Relaxed structures from a DFT study of Se on P's site at the intrinsic stacking fault on (111) in GaP (F-43m)

They can include metastable forms, forms that only their symmetry keeps from distorting, and reference structures, such as a clean host or a free molecule. Many lattices were held, and may come from another functional. Learned potentials proposed many of the starting structures, and made any amorphous part.

A periodic cell with the fault and a point defect at one site (96 Ga, 95 P and 1 Se atoms, charge +1), relaxed in r2SCAN:
192
Lattice="11.5961 -6.695 0 0 13.3901 0 0 0 25.2799" pbc="T T T"
P 5.798 -3.347 2.346
P 9.664 -3.348 2.346
P 0 0 2.348
P 3.866 -0.001 2.347
P 7.731 0 2.347
P 1.933 3.347 2.347
P 5.799 3.348 2.346
P 9.664 3.347 2.346
P 0 6.693 2.346
P 3.866 6.695 2.347
P 7.731 6.694 2.346
P 1.933 10.042 2.347
Ga 7.731 -4.463 3.127
Ga 1.934 -1.117 3.129
Ga 5.799 -1.116 3.13
Ga 9.663 -1.116 3.13
Ga 0 2.232 3.129
Ga 3.867 2.232 3.127
Ga 7.731 2.231 3.13
Ga 1.934 5.579 3.13
Ga 5.798 5.579 3.13
Ga 9.663 5.578 3.129
Ga 0 8.925 3.127
Ga 3.866 8.926 3.13
P 5.798 -1.117 5.501
P 9.662 -1.117 5.501
P -0.001 2.232 5.501
P 3.869 2.233 5.498
P 7.73 2.23 5.501
P 1.932 5.578 5.501
P 5.797 5.578 5.501
P 9.661 5.577 5.501
P -0.001 8.921 5.498
P 3.865 8.925 5.501
P 7.726 8.928 5.498
P 1.934 12.272 5.501
Ga 3.867 -2.234 6.283
Ga 7.73 -2.231 6.284
Ga 1.937 1.118 6.269
Ga 5.799 1.114 6.284
Ga 9.662 1.114 6.284
Ga -0.001 4.465 6.283
Ga 3.865 4.464 6.284
Ga 7.728 4.461 6.283
Ga 1.933 7.809 6.284
Ga 5.796 7.809 6.284
Ga 9.658 7.813 6.269
Ga -0.001 11.151 6.269
P 1.951 1.126 8.649
P 9.643 7.821 8.649
P -0.001 11.135 8.649
P 7.728 -2.232 8.655
P 11.595 -2.228 8.654
P 5.799 1.115 8.655
P 9.662 1.112 8.655
P 3.866 4.463 8.655
P 7.725 4.459 8.654
P 1.932 7.807 8.655
P 5.795 7.81 8.655
P 3.869 11.154 8.654
Ga -0.001 13.389 9.288
Ga 9.663 -3.336 9.443
Ga 3.875 -0.008 9.443
Ga 7.73 -0.001 9.449
Ga 9.651 3.34 9.443
Ga 1.931 3.359 9.442
Ga 3.864 6.694 9.449
Ga 7.719 6.687 9.442
Ga 1.943 10.035 9.443
Ga 5.794 3.344 9.451
Ga -0.001 6.697 9.452
Ga 5.8 10.039 9.451
P 9.663 -3.326 11.825
P 3.884 -0.012 11.825
P 7.73 -0.001 11.828
P 5.798 3.347 11.831
P 9.643 3.335 11.825
P 1.932 3.369 11.825
P -0.001 6.694 11.832
P 3.864 6.694 11.828
P 7.711 6.683 11.825
P 1.951 10.03 11.825
P 5.797 10.041 11.831
Se -0.001 13.389 11.829
Ga 7.719 -2.224 12.638
Ga 5.811 1.119 12.638
Ga 9.66 1.101 12.638
Ga 3.875 4.471 12.638
Ga 7.722 4.458 12.65
Ga 1.934 7.795 12.638
Ga 5.783 7.814 12.638
Ga 2.063 1.191 12.683
Ga -0.001 4.471 12.65
Ga 9.53 7.886 12.683
Ga -0.001 11.005 12.683
Ga 3.872 11.153 12.65
P 9.656 -5.575 15.028
P 3.868 -2.233 15.017
P 7.73 -2.23 15.01
P 1.941 1.12 15.028
P 5.801 1.116 15.01
P 9.664 1.113 15.01
P 0.001 4.466 15.017
P 3.868 4.465 15.01
P 7.729 4.462 15.017
P 1.934 7.808 15.01
P 5.796 7.811 15.01
P 0.001 11.149 15.028
Ga 5.802 -3.35 15.81
Ga 9.662 -3.334 15.815
Ga 0.001 0 15.799
Ga 3.88 -0.005 15.815
Ga 7.732 0 15.808
Ga 5.795 3.345 15.81
Ga 9.653 3.338 15.815
Ga 1.936 3.361 15.815
Ga 0.001 6.699 15.81
Ga 3.866 6.695 15.808
Ga 7.718 6.69 15.815
Ga 1.944 10.033 15.815
P 5.8 -3.347 18.169
P 9.664 -3.346 18.172
P 0.001 0.001 18.159
P 3.869 0.001 18.172
P 7.732 0 18.168
P 1.935 3.349 18.172
P 5.799 3.348 18.169
P 9.664 3.346 18.172
P 0.001 6.696 18.169
P 3.867 6.695 18.168
P 7.73 6.696 18.172
P 1.935 10.041 18.172
Ga 7.731 -4.462 18.961
Ga 1.935 -1.116 18.956
Ga 5.802 -1.116 18.96
Ga 9.665 -1.113 18.96
Ga 0.002 2.233 18.956
Ga 3.868 2.233 18.961
Ga 7.731 2.231 18.96
Ga 1.935 5.582 18.96
Ga 5.798 5.579 18.96
Ga 9.664 5.579 18.956
Ga 0.002 8.926 18.961
Ga 3.869 8.926 18.96
P 7.733 -4.463 21.323
P 1.933 -1.114 21.319
P 5.8 -1.115 21.322
P 9.665 -1.115 21.322
P 0.002 2.231 21.319
P 3.867 2.232 21.323
P 7.732 2.232 21.322
P 1.935 5.58 21.322
P 5.8 5.58 21.322
P 9.667 5.581 21.319
P 0.002 8.927 21.323
P 3.868 8.927 21.322
Ga 9.665 -5.579 22.109
Ga 3.867 -2.23 22.107
Ga 7.733 -2.231 22.11
Ga 1.935 1.117 22.109
Ga 5.8 1.116 22.11
Ga 9.665 1.117 22.11
Ga 0.002 4.463 22.107
Ga 3.867 4.464 22.11
Ga 7.734 4.464 22.107
Ga 1.935 7.812 22.11
Ga 5.8 7.811 22.11
Ga 0.002 11.159 22.109
P 9.665 -5.579 24.474
P 3.866 -2.231 24.472
P 7.732 -2.231 24.474
P 1.934 1.116 24.474
P 5.8 1.116 24.474
P 9.665 1.116 24.474
P 0.002 4.463 24.472
P 3.867 4.464 24.474
P 7.733 4.464 24.472
P 1.934 7.811 24.474
P 5.8 7.811 24.474
P 0.002 11.159 24.474
Ga 5.799 -3.347 25.259
Ga 9.665 -3.347 25.258
Ga 0.002 0 25.26
Ga 3.867 0 25.259
Ga 7.732 0 25.259
Ga 1.934 3.348 25.259
Ga 5.8 3.348 25.259
Ga 9.665 3.348 25.258
Ga 0.002 6.695 25.259
Ga 3.867 6.695 25.259
Ga 7.732 6.695 25.258
Ga 1.934 10.043 25.259

A periodic cell with the fault and a point defect at one site (96 Ga, 95 P and 1 Se atoms, charge +1), relaxed in r2SCAN:
192
Lattice="11.5961 -6.695 0 0 13.3901 0 0 0 25.2799" pbc="T T T"
P 5.8 -3.346 2.349
P 9.665 -3.347 2.35
P 0.001 0.001 2.35
P 3.867 0.001 2.349
P 7.732 0.001 2.349
P 1.934 3.348 2.349
P 9.665 3.349 2.349
P 0.002 6.696 2.349
P 3.867 6.696 2.349
P 7.732 6.696 2.349
P 1.934 10.044 2.35
P 5.799 3.348 2.35
Ga 7.732 -4.462 3.134
Ga 1.934 -1.115 3.135
Ga 5.8 -1.115 3.134
Ga 9.665 -1.115 3.134
Ga 0.002 2.233 3.135
Ga 3.866 2.232 3.135
Ga 7.733 2.233 3.134
Ga 1.935 5.58 3.135
Ga 5.8 5.581 3.134
Ga 9.664 5.58 3.135
Ga 0.002 8.928 3.134
Ga 3.867 8.928 3.134
P 7.73 -4.462 5.502
P 1.933 -1.115 5.503
P 5.799 -1.115 5.502
P 9.663 -1.115 5.502
P 0 2.232 5.503
P 3.865 2.233 5.503
P 7.731 2.233 5.502
P 1.933 5.581 5.502
P 5.798 5.581 5.502
P 9.663 5.58 5.503
P 0 8.927 5.502
P 3.866 8.927 5.502
Ga 9.662 -5.578 6.284
Ga 3.866 -2.232 6.284
Ga 7.732 -2.231 6.285
Ga 1.933 1.117 6.284
Ga 5.799 1.116 6.284
Ga 9.663 1.117 6.286
Ga 0 4.465 6.284
Ga 3.866 4.465 6.284
Ga 7.73 4.464 6.286
Ga 1.933 7.812 6.285
Ga 5.798 7.812 6.286
Ga -0.001 11.158 6.284
P 7.73 -2.231 8.655
P 11.592 -2.229 8.654
P 1.931 1.116 8.658
P 5.8 1.117 8.654
P 9.662 1.116 8.655
P 3.866 4.466 8.654
P 7.729 4.463 8.655
P 11.594 4.46 8.654
P 1.931 7.811 8.655
P 5.797 7.811 8.655
P 9.658 7.812 8.654
P 3.865 11.155 8.653
Ga 5.799 -3.348 9.443
Ga 9.662 -3.347 9.442
Ga 3.87 -0.003 9.43
Ga 7.731 -0.001 9.444
Ga 5.797 3.348 9.442
Ga 9.66 3.347 9.444
Ga 1.931 3.355 9.43
Ga -0.001 6.698 9.444
Ga 3.864 6.698 9.444
Ga 7.728 6.694 9.444
Ga 11.589 6.692 9.43
Ga 1.931 10.042 9.442
P 9.658 -3.346 11.826
P 3.883 -0.012 11.822
P 7.731 -0.002 11.826
P 11.594 0.002 11.826
P 5.8 3.349 11.826
P 9.659 3.346 11.826
P 1.931 3.369 11.822
P 3.864 6.697 11.826
P 7.727 6.693 11.826
P 11.575 6.683 11.822
P 1.931 10.038 11.826
P 5.799 10.041 11.826
Ga 1.931 1.115 12.463
Ga 7.727 -2.231 12.625
Ga 11.584 -2.226 12.617
Ga 5.807 1.121 12.617
Ga 9.661 1.115 12.622
Ga 11.594 4.45 12.617
Ga 3.874 4.469 12.617
Ga 7.731 4.464 12.625
Ga 1.931 7.808 12.625
Ga 5.796 7.81 12.622
Ga 9.65 7.816 12.617
Ga 3.864 11.145 12.617
P 7.731 -2.232 15.004
P 11.577 -2.221 14.998
Se 1.932 1.115 15.002
P 5.817 1.125 14.998
P 9.663 1.115 15.001
P 11.595 4.44 14.998
P 3.883 4.474 14.999
P 7.73 4.462 15.004
P 1.932 7.81 15.004
P 5.797 7.81 15.001
P 9.643 7.821 14.998
P 3.866 11.135 14.998
Ga 9.655 -3.344 15.816
Ga 7.745 -0.006 15.806
Ga 11.593 0.015 15.806
Ga 9.651 3.337 15.806
Ga 5.806 3.351 15.815
Ga 3.868 6.709 15.806
Ga 7.716 6.689 15.806
Ga 1.932 10.032 15.815
Ga 5.81 10.032 15.806
Ga 3.996 -0.077 15.851
Ga 1.932 3.499 15.852
Ga 11.464 6.618 15.851
P 9.658 -3.345 18.171
P 3.867 -0.002 18.187
P 7.732 0 18.167
P 1.933 3.348 18.187
P 9.664 3.346 18.167
P 5.805 3.35 18.171
P 0 6.694 18.167
P 3.867 6.694 18.167
P 7.731 6.695 18.167
P 1.933 10.034 18.171
P 5.798 10.041 18.167
P -0.001 13.388 18.187
Ga 11.583 -4.456 18.965
Ga 5.811 -1.123 18.97
Ga 9.664 -1.113 18.964
Ga 3.879 2.238 18.965
Ga 7.735 2.229 18.964
Ga 11.594 2.229 18.964
Ga 1.934 5.592 18.97
Ga 5.799 5.582 18.964
Ga 9.652 5.571 18.97
Ga 3.869 8.924 18.964
Ga 7.728 8.924 18.964
Ga 1.933 12.258 18.965
P 7.732 -4.464 21.324
P 1.934 -1.116 21.324
P 5.801 -1.117 21.328
P 9.665 -1.116 21.324
P 0.002 2.231 21.324
P 3.867 2.231 21.324
P 7.733 2.231 21.324
P 1.934 5.58 21.328
P 5.8 5.579 21.324
P 9.664 5.578 21.328
P 0.001 8.926 21.324
P 3.867 8.926 21.324
Ga 9.663 -5.579 22.115
Ga 3.867 -2.234 22.115
Ga 7.734 -2.233 22.116
Ga 1.935 1.116 22.114
Ga 5.801 1.116 22.115
Ga 9.665 1.116 22.116
Ga 0.001 4.464 22.115
Ga 3.868 4.464 22.115
Ga 7.731 4.462 22.116
Ga 1.935 7.813 22.116
Ga 5.8 7.81 22.116
Ga 0.001 11.156 22.115
P 9.666 -5.579 24.477
P 3.867 -2.231 24.477
P 7.733 -2.231 24.477
P 1.935 1.116 24.476
P 5.8 1.116 24.477
P 9.665 1.116 24.477
P 0.002 4.463 24.477
P 3.867 4.463 24.477
P 7.732 4.463 24.478
P 1.935 7.812 24.478
P 5.8 7.811 24.477
P 0.002 11.159 24.477
Ga 5.8 -3.347 25.264
Ga 9.666 -3.347 25.265
Ga 0.002 0 25.265
Ga 3.867 0 25.264
Ga 7.733 0.001 25.264
Ga 1.935 3.348 25.264
Ga 5.8 3.348 25.266
Ga 9.665 3.348 25.264
Ga 0.002 6.696 25.265
Ga 3.867 6.695 25.264
Ga 7.733 6.695 25.264
Ga 1.935 10.043 25.265

A periodic cell with the fault and a point defect at one site (96 Ga, 95 P and 1 Se atoms, charge +1), relaxed in r2SCAN:
192
Lattice="11.5961 -6.695 0 0 13.3901 0 0 0 25.2799" pbc="T T T"
P 11.595 -6.695 2.345
P 5.799 -3.347 2.345
P 9.66 -3.344 2.342
P 3.867 0.001 2.345
P 7.732 0.002 2.345
P 9.664 3.348 2.345
P 1.933 3.351 2.345
P 5.803 3.352 2.341
P 0 6.697 2.345
P 3.866 6.697 2.345
P 7.73 6.697 2.345
P 1.933 10.039 2.342
Ga 7.731 -4.463 3.129
Ga 11.592 -4.459 3.113
Ga 5.802 -1.116 3.126
Ga 9.664 -1.113 3.129
Ga 3.871 2.236 3.113
Ga 7.732 2.232 3.129
Ga 1.933 5.584 3.126
Ga 5.798 5.582 3.129
Ga 9.661 5.579 3.126
Ga -0.001 8.928 3.129
Ga 3.867 8.928 3.129
Ga 1.933 12.27 3.113
P 7.73 -4.463 5.501
P 11.577 -4.452 5.493
P 5.805 -1.12 5.499
P 9.663 -1.115 5.501
P 3.885 2.243 5.493
P 7.732 2.232 5.501
P 1.933 5.588 5.499
P 5.798 5.58 5.501
P 9.657 5.576 5.499
P -0.001 8.926 5.501
P 3.866 8.926 5.501
P 1.933 12.252 5.493
Ga 1.933 1.117 6.127
Ga 3.879 -2.235 6.283
Ga 7.737 -2.235 6.292
Ga 5.808 1.105 6.283
Ga 9.663 1.116 6.289
Ga 0.004 4.478 6.283
Ga 3.861 4.478 6.283
Ga 7.725 4.46 6.292
Ga 11.582 4.46 6.283
Ga 1.933 7.818 6.292
Ga 5.798 7.811 6.289
Ga 9.653 7.801 6.283
P 7.731 -2.233 8.66
P 11.578 -2.221 8.654
Se 1.932 1.115 8.657
P 5.817 1.125 8.654
P 9.663 1.115 8.657
P 11.595 4.441 8.654
P 3.883 4.474 8.654
P 7.73 4.462 8.66
P 1.932 7.811 8.66
P 5.797 7.809 8.657
P 9.644 7.82 8.654
P 3.866 11.136 8.654
Ga 9.655 -3.344 9.475
Ga 3.996 -0.076 9.512
Ga 7.744 -0.006 9.465
Ga 11.593 0.014 9.466
Ga 9.652 3.337 9.465
Ga 5.805 3.351 9.476
Ga 1.933 3.497 9.512
Ga 11.465 6.619 9.511
Ga 3.867 6.709 9.465
Ga 7.716 6.689 9.465
Ga 1.933 10.033 9.475
Ga 5.809 10.032 9.465
P 9.661 -3.349 11.843
P 7.732 -0.003 11.837
P 5.799 3.346 11.843
P 9.661 3.344 11.837
P -0.001 6.695 11.838
P 3.865 6.695 11.837
P 7.728 6.692 11.837
P 1.932 10.039 11.843
P 5.799 10.039 11.837
P 3.873 -0.006 11.856
P 1.932 3.355 11.856
P 11.588 6.689 11.856
Ga 7.727 -2.232 12.642
Ga 11.584 -2.225 12.648
Ga 1.932 1.114 12.632
Ga 5.811 1.119 12.648
Ga 9.663 1.114 12.64
Ga 11.593 4.447 12.648
Ga 3.876 4.47 12.648
Ga 7.733 4.463 12.642
Ga 1.932 7.806 12.642
Ga 5.797 7.809 12.641
Ga 9.649 7.814 12.648
Ga 3.867 11.142 12.648
P 7.731 -2.233 15.012
P 11.595 -2.231 15.016
P 1.933 1.115 15.002
P 5.8 1.115 15.016
P 9.663 1.115 15.011
P 3.867 4.464 15.016
P 7.731 4.463 15.012
P 1.933 7.809 15.012
P 5.798 7.81 15.011
P 9.661 7.81 15.015
P 0 11.155 15.015
P 3.866 11.155 15.016
Ga 5.801 -3.35 15.806
Ga 9.662 -3.347 15.806
Ga 3.867 -0.002 15.802
Ga 7.733 -0.002 15.806
Ga 1.933 3.348 15.802
Ga 5.8 3.348 15.807
Ga 9.662 3.345 15.806
Ga 0 6.697 15.806
Ga 3.866 6.696 15.806
Ga 7.729 6.693 15.806
Ga 1.933 10.039 15.806
Ga -0.001 13.388 15.801
P 5.799 -3.348 18.167
P 9.664 -3.347 18.167
P 0.001 0.001 18.163
P 3.865 0.001 18.163
P 7.732 0 18.167
P 1.933 3.346 18.163
P 5.799 3.348 18.167
P 9.663 3.347 18.166
P 0 6.696 18.167
P 3.866 6.696 18.167
P 7.731 6.695 18.167
P 1.933 10.042 18.167
Ga 7.731 -4.464 18.954
Ga 1.933 -1.116 18.953
Ga 5.798 -1.115 18.952
Ga 9.664 -1.116 18.954
Ga 0 2.232 18.953
Ga 3.866 2.232 18.953
Ga 7.731 2.231 18.954
Ga 1.933 5.579 18.951
Ga 5.798 5.579 18.954
Ga 9.664 5.579 18.951
Ga 0 8.927 18.954
Ga 3.866 8.927 18.954
P 7.731 -4.462 21.319
P 1.933 -1.114 21.318
P 5.798 -1.114 21.317
P 9.664 -1.114 21.319
P 0.001 2.233 21.318
P 3.866 2.233 21.318
P 7.731 2.233 21.319
P 1.933 5.58 21.317
P 5.799 5.581 21.319
P 9.665 5.581 21.316
P 0.001 8.928 21.319
P 3.866 8.928 21.319
Ga 9.664 -5.578 22.103
Ga 3.866 -2.23 22.103
Ga 7.731 -2.23 22.102
Ga 1.934 1.118 22.104
Ga 5.799 1.117 22.103
Ga 9.664 1.118 22.104
Ga 0.001 4.464 22.103
Ga 3.866 4.465 22.103
Ga 7.733 4.465 22.102
Ga 1.934 7.812 22.102
Ga 5.799 7.812 22.104
Ga 0.001 11.16 22.103
P 9.664 -5.577 24.471
P 3.866 -2.23 24.471
P 7.731 -2.229 24.47
P 1.934 1.118 24.472
P 5.799 1.118 24.471
P 9.664 1.118 24.471
P 0.001 4.466 24.471
P 3.866 4.466 24.471
P 7.733 4.466 24.469
P 1.933 7.812 24.47
P 5.799 7.813 24.471
P 0.001 11.16 24.471
Ga 5.799 -3.346 25.254
Ga 9.664 -3.345 25.251
Ga 0.001 0.002 25.252
Ga 3.867 0.002 25.253
Ga 7.732 0.002 25.254
Ga 9.664 3.349 25.254
Ga 1.934 3.351 25.253
Ga 5.8 3.35 25.25
Ga 0.001 6.697 25.254
Ga 3.866 6.698 25.254
Ga 7.731 6.697 25.254
Ga 1.934 10.044 25.251

A periodic cell with the fault and a point defect at one site (96 Ga, 95 P and 1 Se atoms, charge +1), relaxed in r2SCAN:
192
Lattice="11.5961 -6.695 0 0 13.3901 0 0 0 25.2799" pbc="T T T"
P 5.798 -3.348 2.354
P 9.663 -3.349 2.353
P -0.001 -0.001 2.353
P 3.864 0 2.353
P 7.73 -0.001 2.353
P 1.932 3.347 2.353
P 5.797 3.347 2.354
P 9.663 3.347 2.353
P -0.001 6.695 2.354
P 3.865 6.695 2.354
P 7.73 6.695 2.353
P 1.932 10.042 2.353
Ga 7.73 -4.464 3.142
Ga 1.932 -1.116 3.141
Ga 5.797 -1.116 3.141
Ga 9.663 -1.117 3.141
Ga -0.001 2.231 3.141
Ga 3.865 2.231 3.142
Ga 7.731 2.231 3.141
Ga 1.932 5.579 3.141
Ga 5.797 5.579 3.141
Ga 9.663 5.579 3.141
Ga 0 8.926 3.142
Ga 3.864 8.926 3.141
P 11.594 -4.466 5.506
P 5.796 -1.118 5.505
P 9.662 -1.118 5.505
P 3.864 2.229 5.506
P 7.729 2.229 5.505
P 11.595 2.23 5.506
P 1.931 5.577 5.505
P 5.796 5.577 5.505
P 9.662 5.577 5.506
P 3.864 8.924 5.505
P 7.729 8.924 5.506
P 1.931 12.272 5.506
Ga 7.729 -2.234 6.29
Ga 11.595 -2.234 6.29
Ga 1.931 1.114 6.291
Ga 5.797 1.113 6.29
Ga 9.662 1.113 6.29
Ga 3.864 4.461 6.29
Ga 7.729 4.461 6.29
Ga 11.595 4.461 6.291
Ga 1.932 7.809 6.29
Ga 5.796 7.808 6.29
Ga 9.662 7.809 6.291
Ga 3.864 11.156 6.29
P 7.729 -2.234 8.657
P 11.595 -2.234 8.656
P 1.931 1.113 8.658
P 5.797 1.113 8.657
P 9.662 1.112 8.657
P 3.864 4.461 8.657
P 7.729 4.46 8.656
P 11.595 4.46 8.658
P 1.932 7.807 8.657
P 5.796 7.808 8.657
P 9.662 7.808 8.658
P 3.864 11.155 8.656
Ga 9.662 -3.349 9.444
Ga 3.865 -0.003 9.444
Ga 7.729 -0.003 9.447
Ga 11.595 -0.002 9.446
Ga 1.932 3.346 9.444
Ga 5.796 3.344 9.446
Ga 9.661 3.344 9.444
Ga 3.864 6.692 9.447
Ga 7.728 6.692 9.444
Ga 11.595 6.692 9.445
Ga 1.932 10.039 9.444
Ga 5.797 10.039 9.445
P 9.663 -3.346 11.825
P 3.869 -0.003 11.825
P 7.731 -0.002 11.828
P 1.933 3.349 11.825
P 5.797 3.345 11.827
P 9.66 3.343 11.825
P 0 6.694 11.827
P 3.865 6.693 11.828
P 7.727 6.692 11.825
P 1.935 10.038 11.825
P 5.799 10.04 11.826
P 0 13.388 11.83
Ga 7.729 -2.233 12.618
Ga 1.938 1.117 12.604
Ga 5.799 1.114 12.619
Ga 9.663 1.113 12.619
Ga 0 4.463 12.615
Ga 3.866 4.462 12.619
Ga 7.729 4.46 12.615
Ga 1.933 7.808 12.619
Ga 5.796 7.809 12.618
Ga 9.657 7.812 12.604
Ga 0 11.15 12.604
Ga 3.867 11.156 12.615
P 9.645 -5.567 14.994
P 3.875 -2.236 14.998
P 7.733 -2.231 15
P 1.955 1.128 14.994
P 5.801 1.115 15.001
P 9.665 1.116 15.001
P 0.002 4.472 14.998
P 3.867 4.465 15.001
P 7.725 4.459 14.998
P 1.936 7.811 15.001
P 5.8 7.811 15.001
P 0.002 11.136 14.994
Ga 0.001 0.001 15.628
Ga 5.807 -3.351 15.794
Ga 9.67 -3.333 15.785
Ga 3.878 -0.011 15.785
Ga 7.733 0.001 15.791
Ga 5.794 3.344 15.794
Ga 9.651 3.345 15.785
Ga 1.93 3.363 15.785
Ga 0.003 6.703 15.794
Ga 3.868 6.695 15.791
Ga 7.723 6.684 15.785
Ga 1.95 10.04 15.785
P 5.801 -3.346 18.162
P 9.648 -3.334 18.156
Se 0.003 0.002 18.159
P 3.887 0.012 18.155
P 7.734 0.002 18.159
P 5.8 3.349 18.162
P 9.665 3.328 18.156
P 1.953 3.361 18.156
P 0.003 6.698 18.162
P 3.868 6.697 18.159
P 7.715 6.706 18.156
P 1.937 10.023 18.156
Ga 7.726 -4.457 18.969
Ga 2.065 -1.189 19.009
Ga 5.815 -1.119 18.961
Ga 9.664 -1.099 18.961
Ga 3.875 2.238 18.969
Ga 7.722 2.224 18.961
Ga 0.003 2.384 19.009
Ga 9.537 5.506 19.009
Ga 1.938 5.596 18.961
Ga 5.787 5.576 18.961
Ga 0.002 8.92 18.969
Ga 3.88 8.919 18.961
P 7.727 -4.457 21.327
P 1.936 -1.114 21.345
P 5.801 -1.112 21.323
P 9.665 -1.113 21.323
P 0.002 2.236 21.345
P 3.874 2.237 21.327
P 7.734 2.233 21.323
P 1.936 5.581 21.323
P 5.8 5.583 21.323
P 9.664 5.581 21.345
P 0.003 8.923 21.327
P 3.867 8.929 21.323
Ga 9.652 -5.569 22.122
Ga 3.88 -2.236 22.127
Ga 7.733 -2.225 22.12
Ga 1.949 1.126 22.122
Ga 5.804 1.117 22.12
Ga 9.663 1.116 22.12
Ga 0.002 4.48 22.127
Ga 3.868 4.47 22.12
Ga 7.721 4.459 22.127
Ga 1.938 7.811 22.12
Ga 5.797 7.812 22.12
Ga 0.002 11.145 22.122
P 9.664 -5.578 24.481
P 3.868 -2.231 24.484
P 7.732 -2.23 24.48
P 1.934 1.117 24.481
P 5.8 1.117 24.48
P 9.665 1.116 24.48
P 0.002 4.466 24.485
P 3.867 4.465 24.48
P 7.731 4.464 24.485
P 1.934 7.811 24.48
P 5.799 7.812 24.48
P 0.001 11.159 24.481
Ga 5.801 -3.347 25.272
Ga 9.663 -3.344 25.271
Ga 0.001 0.001 25.27
Ga 3.869 0.002 25.271
Ga 7.733 0.001 25.272
Ga 5.798 3.347 25.272
Ga 9.664 3.346 25.271
Ga 1.936 3.35 25.272
Ga 0.001 6.698 25.272
Ga 3.867 6.696 25.272
Ga 7.73 6.697 25.271
Ga 1.935 10.042 25.271
